Relaxed structures: F-43m InAs(110) on Pm-3m KMnF3(110)

2 cells of InAs(110) on 1 of KMnF3(110), with [001] along [1-10]; the film is strained by −3.5% and −3.5% in the plane and +2.9% along its normal. The learned potential PET-MAD placed the film on the substrate, for up to three pairs of terminations. DFT then relaxed up to 6 Å on each side of the interface, with the rest of the substrate held and the rest of the film rigid, and the same atoms of each slab alone.

The interface (22 As, 42 F, 22 In, 14 K and 14 Mn atoms), relaxed in r2SCAN+rVV10:
114
Lattice="5.8731 0 0 0 8.3057 0 0 0 57.6" pbc="T T F"
F 4.467 0.002 6.953
F 4.467 4.152 6.953
K 3.185 2.078 8
K 3.185 6.231 8
Mn 5.867 0.002 8.189
F 0.249 2.079 8.181
Mn 5.866 4.155 8.188
F 0.251 6.231 8.182
F 1.649 0 9.276
F 1.646 4.153 9.277
F 4.539 0.001 9.676
F 4.539 4.154 9.677
Mn 2.94 0.001 10.876
K 0.039 2.078 10.926
F 2.9 2.078 10.892
Mn 2.939 4.154 10.876
K 0.041 6.23 10.926
F 2.899 6.232 10.892
F 1.468 0 12.273
F 4.405 0 12.273
F 1.468 4.153 12.273
F 4.405 4.153 12.273
Mn 0 0 13.741
F 0 2.076 13.741
K 2.937 2.076 13.741
Mn 0 4.153 13.741
F 0 6.229 13.741
K 2.937 6.229 13.741
F 1.468 0 15.21
F 4.405 0 15.21
F 1.468 4.153 15.21
F 4.405 4.153 15.21
Mn 2.937 0 16.678
K 0 2.076 16.678
F 2.937 2.076 16.678
Mn 2.937 4.153 16.678
K 0 6.229 16.678
F 2.937 6.229 16.678
F 1.468 0 18.146
F 4.405 0 18.146
F 1.468 4.153 18.146
F 4.405 4.153 18.146
Mn 0 0 19.614
F 0 2.076 19.614
K 2.937 2.076 19.614
Mn 0 4.153 19.614
F 0 6.229 19.614
K 2.937 6.229 19.614
F 1.468 0 21.083
F 4.405 0 21.083
F 1.468 4.153 21.083
F 4.405 4.153 21.083
K 0.01 2.077 22.433
K 0.01 6.23 22.433
F 2.907 2.08 22.501
F 2.908 6.226 22.5
Mn 2.972 0 22.568
Mn 2.972 4.153 22.566
F 4.651 0.003 23.82
F 4.654 4.155 23.823
F 1.838 4.153 24.311
F 1.842 8.304 24.305
F 0.093 2.075 25.071
F 0.091 6.237 25.072
Mn 0.136 0.005 25.399
K 3.261 2.072 25.414
Mn 0.137 4.158 25.4
K 3.261 6.225 25.415
F 4.46 4.134 26.717
F 4.457 8.288 26.719
As 1.236 2.026 28.038
As 1.236 6.179 28.038
In 5.655 4.103 28.631
In 5.654 8.256 28.63
In 2.44 2.026 30.371
In 2.44 6.179 30.371
As 3.978 4.103 30.574
As 3.978 8.255 30.573
As 1.117 2.027 32.664
In 5.448 4.103 32.739
As 1.117 6.18 32.664
In 5.448 8.256 32.739
In 2.481 2.026 34.916
As 4.02 4.103 34.915
In 2.481 6.179 34.916
As 4.02 8.256 34.915
As 1.083 2.027 37.131
In 5.417 4.103 37.131
As 1.083 6.18 37.131
In 5.417 8.256 37.131
In 2.481 2.026 39.347
As 4.02 4.103 39.346
In 2.481 6.179 39.347
As 4.02 8.256 39.346
As 1.083 2.027 41.562
In 5.417 4.103 41.562
As 1.083 6.18 41.562
In 5.417 8.256 41.562
In 2.481 2.026 43.778
As 4.02 4.103 43.777
In 2.481 6.179 43.778
As 4.02 8.256 43.777
As 1.117 2.03 46.018
In 5.443 4.106 45.952
As 1.117 6.183 46.018
In 5.443 8.259 45.952
As 4.014 4.11 48.154
As 4.014 8.263 48.154
In 2.466 2.033 48.299
In 2.466 6.186 48.299
In 5.87 4.109 49.947
In 5.87 8.262 49.947
As 1.327 2.032 50.702
As 1.327 6.185 50.702

The strained slab of F-43m InAs(110) alone (22 As and 22 In atoms), relaxed in r2SCAN+rVV10:
44
Lattice="5.8731 0 0 0 8.3057 0 0 0 35.84" pbc="T T F"
As 1.402 2.026 6.567
As 1.402 6.179 6.567
In 0.07 4.103 7.318
In 0.071 8.256 7.319
In 2.541 2.027 8.965
In 2.541 6.179 8.966
As 4.09 4.104 9.112
As 4.09 8.256 9.113
As 1.196 2.023 11.25
In 5.52 4.101 11.311
As 1.196 6.177 11.25
In 5.52 8.252 11.312
In 2.56 2.021 13.487
As 4.099 4.097 13.487
In 2.56 6.173 13.487
As 4.099 8.25 13.487
As 1.163 2.021 15.702
In 5.496 4.097 15.703
As 1.163 6.174 15.702
In 5.496 8.25 15.703
In 2.56 2.021 17.918
As 4.099 4.097 17.918
In 2.56 6.173 17.918
As 4.099 8.25 17.918
As 1.163 2.021 20.133
In 5.496 4.097 20.134
As 1.163 6.174 20.133
In 5.496 8.25 20.134
In 2.56 2.021 22.349
As 4.099 4.097 22.349
In 2.56 6.173 22.349
As 4.099 8.25 22.349
In 5.522 4.1 24.524
In 5.522 8.253 24.524
As 1.197 2.024 24.589
As 1.197 6.177 24.589
As 4.093 4.104 26.726
As 4.093 8.257 26.726
In 2.545 2.027 26.87
In 2.545 6.18 26.87
In 0.076 4.103 28.518
In 0.076 8.256 28.518
As 1.406 2.026 29.273
As 1.406 6.179 29.273
